Relaxed structures: Cmc21 Bi2GeO5(100) on Pm-3m TlCl(100)

1 cell of Bi2GeO5(100) on 2 of TlCl(100), with [010] along [011]; the film is strained by +0.2% and −2.1% in the plane and +1.1% along its normal. The learned potential PET-MAD placed the film on the substrate, for up to three pairs of terminations. DFT then relaxed up to 6 Å on each side of the interface, with the rest of the substrate held and the rest of the film rigid, and the same atoms of each slab alone.

The interface (12 Bi, 10 Cl, 6 Ge, 30 O and 10 Tl atoms), relaxed in r2SCAN+rVV10:
68
Lattice="3.7962 3.7962 0 -3.7962 3.7962 0 0 0 57.6" pbc="T T F"
Tl -3.793 3.794 7.243
Cl -1.891 1.905 8.736
Cl -1.9 5.69 8.735
Tl 0 3.799 10.423
Tl 3.794 3.797 10.958
Cl -1.898 1.898 12.633
Cl 1.898 1.898 12.633
Tl 0 0 14.531
Tl 0 3.796 14.531
Cl -1.898 1.898 16.429
Cl 1.898 1.898 16.429
Tl 0 0 18.327
Tl 0 3.796 18.327
Cl -1.891 1.919 20.227
Cl -1.89 5.698 20.249
Tl 0.022 3.821 21.918
Tl -0.005 0.028 22.45
Cl -1.905 1.951 24.061
Cl -1.881 5.692 24.155
Tl -0.234 3.759 25.508
O -2.181 3.775 27.442
O 2.618 4.761 27.496
Bi 0.594 1.592 28.308
Bi 1.017 5.809 28.32
O -1.156 2.524 29.811
O -3.653 3.805 29.844
O 1.073 4.01 30.635
O -1.36 5.371 30.645
Ge 2.693 3.333 30.945
Ge -0.687 3.748 30.938
O -0.954 3.309 32.598
O 3.116 3.603 32.609
Bi 0.797 1.679 33.596
Bi 0.979 5.648 33.592
O -0.978 1.658 34.861
O -2.808 3.625 34.859
O 0.919 3.558 34.927
O -0.91 5.523 34.929
Bi 2.695 3.573 36.195
Bi -0.922 3.751 36.197
O 1.472 1.756 37.317
O 0.892 4.946 37.326
Ge 0.746 1.429 38.855
O -0.828 2.286 38.858
O -3.44 3.468 38.856
Ge 1.215 5.692 38.856
O 1.476 1.759 40.391
O 0.894 4.946 40.387
Bi 2.696 3.577 41.515
Bi -0.919 3.75 41.512
O -0.979 1.66 42.847
O -2.808 3.625 42.849
O 0.92 3.556 42.781
O -0.91 5.523 42.778
Bi 0.797 1.675 44.114
Bi 0.976 5.649 44.116
O -0.943 3.287 45.12
O 3.153 3.585 45.12
Ge 2.697 3.317 46.776
Ge -0.671 3.745 46.776
O 1.085 4.018 47.073
O -1.37 5.357 47.07
O -1.149 2.521 47.899
O -3.671 3.796 47.898
Bi 0.607 1.581 49.398
Bi 1.066 5.834 49.399
O -2.146 3.801 50.277
O 2.641 4.787 50.274

The strained slab of Cmc21 Bi2GeO5(100) alone (12 Bi, 6 Ge and 30 O atoms), relaxed in r2SCAN+rVV10:
48
Lattice="3.7962 3.7962 0 -3.7962 3.7962 0 0 0 36" pbc="T T F"
O -2.112 3.805 6.614
O 2.654 4.774 6.614
Bi 0.623 1.595 7.457
Bi 1.068 5.836 7.457
O -1.148 2.51 8.981
O -3.643 3.81 8.981
O 1.088 4.006 9.785
O -1.343 5.37 9.786
Ge 2.711 3.333 10.088
Ge -0.67 3.748 10.088
O -0.936 3.316 11.751
O 3.14 3.601 11.751
Bi 0.811 1.684 12.742
Bi 0.993 5.654 12.739
O -0.964 1.664 14.008
O -2.794 3.631 14.005
O 0.933 3.563 14.074
O -0.896 5.529 14.076
Bi 2.709 3.578 15.342
Bi -0.909 3.756 15.344
O 1.486 1.762 16.464
O 0.906 4.952 16.473
Ge 0.76 1.434 18.002
O -0.815 2.292 18.005
O -3.426 3.473 18.003
Ge 1.228 5.697 18.003
O 1.489 1.764 19.538
O 0.908 4.952 19.534
Bi 2.709 3.582 20.662
Bi -0.905 3.756 20.659
O 0.934 3.562 21.928
O -0.896 5.529 21.925
O -0.965 1.665 21.994
O -2.795 3.631 21.996
Bi 0.81 1.68 23.261
Bi 0.989 5.655 23.263
O -0.929 3.293 24.267
O 3.167 3.591 24.267
Ge 2.711 3.323 25.923
Ge -0.658 3.751 25.923
O 1.098 4.023 26.22
O -1.356 5.363 26.217
O -1.136 2.526 27.046
O -3.657 3.801 27.045
Bi 0.621 1.587 28.545
Bi 1.08 5.839 28.546
O -2.132 3.806 29.424
O 2.654 4.793 29.421
